Relaxed structures from a DFT study of these cases:
- atomic N on the Mo(111) surface; 1.9 N atoms/nm²
- subsurface interstitial N under the Mo(111) surface; 1.9 N atoms/nm²
- inward diffusion of N at the Mo(111) surface; 1.9 N atoms/nm²
- outward diffusion of N at the Mo(111) surface; 1.9 N atoms/nm²
- the transition state for diffusion of N into the Mo(111) surface; 1.9 N atoms/nm²

They can include metastable forms, forms that only their symmetry keeps from distorting, and reference structures, such as a clean host or a free molecule. Many lattices were held, and may come from another functional. Learned potentials proposed many of the starting structures, and made any amorphous part.

A slab (36 Mo and 1 N atoms), relaxed in rev-vdW-DF2 with the first 9 atoms held:
37
Lattice="7.7127 0 0 -3.8564 6.6794 0 0 0 23.5" pbc="T T F"
Mo 2.571 0 5.5
Mo -1.286 2.227 5.5
Mo 2.571 4.453 5.5
Mo 5.142 0 6.409
Mo 1.286 2.227 6.409
Mo -2.571 4.453 6.409
Mo 0 0 7.318
Mo 3.856 2.227 7.318
Mo 0 4.453 7.318
Mo 2.571 0.001 8.075
Mo -1.285 2.229 8.072
Mo 2.573 4.454 8.072
Mo 5.141 4.452 9.049
Mo 5.14 0 9.055
Mo 1.286 2.225 9.055
Mo -0.003 0.007 9.964
Mo 3.859 2.23 9.96
Mo 0.007 4.454 9.964
Mo -1.275 2.229 10.888
Mo 2.568 4.463 10.888
Mo -1.286 6.678 10.876
Mo 5.146 0.012 11.806
Mo 1.294 2.236 11.806
Mo 5.141 4.452 11.776
Mo 3.851 2.218 12.683
Mo -0.022 4.48 12.728
Mo -3.822 6.673 12.729
Mo 2.596 0.043 13.687
Mo -1.228 2.217 13.685
Mo 2.534 4.498 13.685
Mo 5.214 0.05 14.439
Mo 1.293 2.314 14.439
Mo 5.047 4.289 14.379
Mo 0.218 -0.001 15.221
Mo 3.842 2.202 15.177
Mo -0.109 4.641 15.22
N -1.815 5.762 15.519

A slab (36 Mo and 1 N atoms), relaxed in rev-vdW-DF2 with the first 9 atoms held:
37
Lattice="7.7127 0 0 -3.8564 6.6794 0 0 0 23.5" pbc="T T F"
Mo 2.571 0 5.5
Mo -1.286 2.227 5.5
Mo 2.571 4.453 5.5
Mo 5.142 0 6.409
Mo 1.286 2.227 6.409
Mo -2.571 4.453 6.409
Mo 0 0 7.318
Mo 3.856 2.227 7.318
Mo 0 4.453 7.318
Mo 6.426 2.228 8.074
Mo 2.571 4.453 8.074
Mo -1.284 6.679 8.074
Mo 5.137 0.003 9.053
Mo 1.286 2.228 9.075
Mo -2.566 4.45 9.053
Mo 0.001 0.001 9.933
Mo 3.843 2.231 9.969
Mo 0.011 4.444 9.969
Mo 2.569 0.018 10.893
Mo -1.269 2.234 10.893
Mo 2.552 4.421 10.874
Mo 5.122 0.029 11.775
Mo -2.536 4.45 11.775
Mo 1.283 2.223 11.88
Mo 3.807 6.593 12.558
Mo 3.905 2.276 12.736
Mo 0.018 4.52 12.736
Mo 2.568 0.141 13.704
Mo -1.162 2.295 13.704
Mo 2.598 4.499 13.66
N 0.749 1.298 13.827
Mo 5.187 0.064 14.407
Mo -2.538 4.525 14.407
Mo 1.553 2.69 14.917
Mo 4.112 2.299 15.242
Mo -0.065 4.711 15.242
Mo 3.822 6.62 15.159

A slab (36 Mo and 1 N atoms), relaxed in rev-vdW-DF2 with the first 9 atoms held:
37
Lattice="7.7127 0 0 -3.8564 6.6794 0 0 0 23.5" pbc="T T F"
Mo 2.571 0 5.5
Mo -1.286 2.227 5.5
Mo 2.571 4.453 5.5
Mo 5.142 0 6.409
Mo 1.286 2.227 6.409
Mo -2.571 4.453 6.409
Mo 0 0 7.318
Mo 3.856 2.227 7.318
Mo 0 4.453 7.318
Mo 2.57 0 8.076
Mo -1.284 2.228 8.076
Mo 2.572 4.452 8.076
Mo 5.132 0 9.055
Mo 1.283 2.22 9.059
Mo -2.574 4.459 9.059
Mo 0.031 0 9.957
Mo 3.851 2.22 9.961
Mo -0.005 4.459 9.961
Mo 2.555 0 10.911
Mo -1.293 2.255 10.888
Mo 2.563 4.424 10.888
Mo 5.302 0 11.739
Mo 1.211 2.272 11.817
Mo 5.067 4.407 11.817
Mo 0.048 0 12.733
N 3.476 0 12.754
Mo 3.754 2.113 12.769
Mo -0.102 4.567 12.769
Mo 6.39 2.24 13.674
Mo 2.534 4.439 13.674
Mo 5.221 0 14.414
Mo 2.503 0 14.508
Mo 1.156 2.346 14.457
Mo 5.012 4.333 14.457
Mo 7.671 0 15.235
Mo 3.759 2.178 15.272
Mo -0.097 4.501 15.272

A slab (36 Mo and 1 N atoms), relaxed in rev-vdW-DF2 with the first 9 atoms held:
37
Lattice="7.7127 0 0 -3.8564 6.6794 0 0 0 23.5" pbc="T T F"
Mo 2.571 0 5.5
Mo -1.286 2.227 5.5
Mo 2.571 4.453 5.5
Mo 5.142 0 6.409
Mo 1.286 2.227 6.409
Mo -2.571 4.453 6.409
Mo 0 0 7.318
Mo 3.856 2.227 7.318
Mo 0 4.453 7.318
Mo 2.551 4.488 8.045
Mo 6.427 2.223 8.069
Mo -1.283 6.678 8.069
Mo 1.258 2.194 9.065
Mo -2.529 4.461 9.065
Mo 1.294 6.664 9.096
Mo 3.753 2.406 9.831
Mo 0.032 4.37 10.011
Mo -3.8 6.611 10.011
N 4.576 0.981 10.88
Mo 6.439 2.106 10.929
Mo 2.61 4.386 10.941
Mo -1.187 6.609 10.929
Mo 1.336 2.122 11.869
Mo -2.505 4.357 11.869
Mo 1.471 6.357 12.121
Mo 3.957 2.052 12.777
Mo 0.052 4.273 12.807
Mo -3.726 6.544 12.807
Mo 6.514 2.033 13.801
Mo 2.691 4.245 13.842
Mo -1.161 6.508 13.801
Mo 1.384 2.061 14.512
Mo 5.236 4.285 14.512
Mo 1.406 6.471 14.627
Mo 3.943 2.076 15.234
Mo 0.06 4.23 15.268
Mo -3.693 6.516 15.269

A slab (36 Mo and 1 N atoms), relaxed in rev-vdW-DF2 with the first 9 atoms held:
37
Lattice="7.7127 0 0 -3.8564 6.6794 0 0 0 23.5" pbc="T T F"
Mo 2.571 0 5.5
Mo -1.286 2.227 5.5
Mo 2.571 4.453 5.5
Mo 5.142 0 6.409
Mo 1.286 2.227 6.409
Mo -2.571 4.453 6.409
Mo 0 0 7.318
Mo 3.856 2.227 7.318
Mo 0 4.453 7.318
Mo 2.574 4.459 8.05
Mo 2.567 0.003 8.081
Mo -1.281 2.225 8.081
Mo 1.261 2.184 9.025
Mo 5.15 0.008 9.057
Mo -2.568 4.464 9.057
Mo 0.018 0.032 10.019
Mo 3.9 2.218 9.967
Mo -0.029 4.486 9.967
Mo 2.468 4.274 10.716
Mo 2.622 0.07 10.936
Mo -1.251 2.305 10.936
Mo 5.243 0.065 11.856
Mo 1.334 2.311 11.859
Mo -2.565 4.573 11.856
N 3.248 5.627 11.854
Mo 3.926 2.322 12.756
Mo 0.048 4.561 12.756
Mo 0.186 0.322 13.006
Mo 2.667 4.62 13.677
Mo 2.7 0.143 13.774
Mo -1.226 2.41 13.774
Mo 5.251 0.166 14.524
Mo -2.482 4.631 14.524
Mo 1.404 2.431 14.567
Mo 3.936 2.411 15.23
Mo 0.12 4.614 15.229
Mo 0.091 0.158 15.392

A slab (36 Mo and 1 N atoms), relaxed in rev-vdW-DF2 with the first 9 atoms held:
37
Lattice="7.7127 0 0 -3.8564 6.6794 0 0 0 23.5" pbc="T T F"
Mo 2.571 0 5.5
Mo -1.286 2.227 5.5
Mo 2.571 4.453 5.5
Mo 5.142 0 6.409
Mo 1.286 2.227 6.409
Mo -2.571 4.453 6.409
Mo 0 0 7.318
Mo 3.856 2.227 7.318
Mo 0 4.453 7.318
Mo 2.571 0.003 8.076
Mo 6.423 2.225 8.07
Mo 2.57 4.449 8.078
Mo 5.141 0.001 9.06
Mo 1.282 2.23 9.057
Mo 5.136 4.454 9.06
Mo 3.859 2.231 9.979
Mo -0.008 4.456 9.953
Mo 3.854 6.675 9.956
Mo 2.574 0.014 10.879
Mo 6.416 2.227 10.894
Mo 2.575 4.445 10.899
Mo 5.142 0.006 11.791
Mo 1.291 2.223 11.768
Mo 5.13 4.442 11.811
Mo -0.006 4.483 12.7
Mo -3.85 6.672 12.706
Mo 3.819 2.25 12.816
Mo -1.208 2.23 13.6
Mo -1.308 6.673 13.622
Mo 2.544 4.49 13.667
Mo 5.186 0.039 14.445
Mo 1.214 2.285 14.425
Mo 5.104 4.401 14.458
N 4.829 2.333 14.801
Mo 0.025 4.581 15.168
Mo -3.766 6.64 15.185
Mo 3.256 1.446 15.558

A slab (36 Mo and 1 N atoms), relaxed in rev-vdW-DF2 with the first 9 atoms held:
37
Lattice="7.7127 0 0 -3.8564 6.6794 0 0 0 23.5" pbc="T T F"
Mo 2.571 0 5.5
Mo -1.286 2.227 5.5
Mo 2.571 4.453 5.5
Mo 5.142 0 6.409
Mo 1.286 2.227 6.409
Mo -2.571 4.453 6.409
Mo 0 0 7.318
Mo 3.856 2.227 7.318
Mo 0 4.453 7.318
Mo 2.573 0.004 8.067
Mo 6.425 2.229 8.077
Mo 2.574 4.452 8.077
Mo -2.57 4.454 9.049
Mo 5.146 0.003 9.059
Mo 1.286 2.232 9.059
Mo 7.705 0.007 9.953
Mo 3.852 2.219 9.979
Mo 0.01 4.45 9.953
Mo 2.573 0.005 10.861
Mo 6.415 2.226 10.907
Mo 2.577 4.442 10.907
Mo 5.135 4.44 11.741
Mo 5.144 0.003 11.814
Mo 1.287 2.23 11.814
Mo 7.677 0.019 12.698
Mo 0.035 4.431 12.698
Mo 3.87 2.251 12.779
Mo -1.327 6.606 13.51
Mo -1.289 2.235 13.722
Mo 2.581 4.455 13.721
Mo -2.517 4.548 14.371
Mo 5.087 0.042 14.465
Mo 1.35 2.201 14.465
N 3.293 1.255 14.779
Mo 0.032 4.39 15.164
Mo 3.784 6.676 15.163
Mo 4.175 2.756 15.545
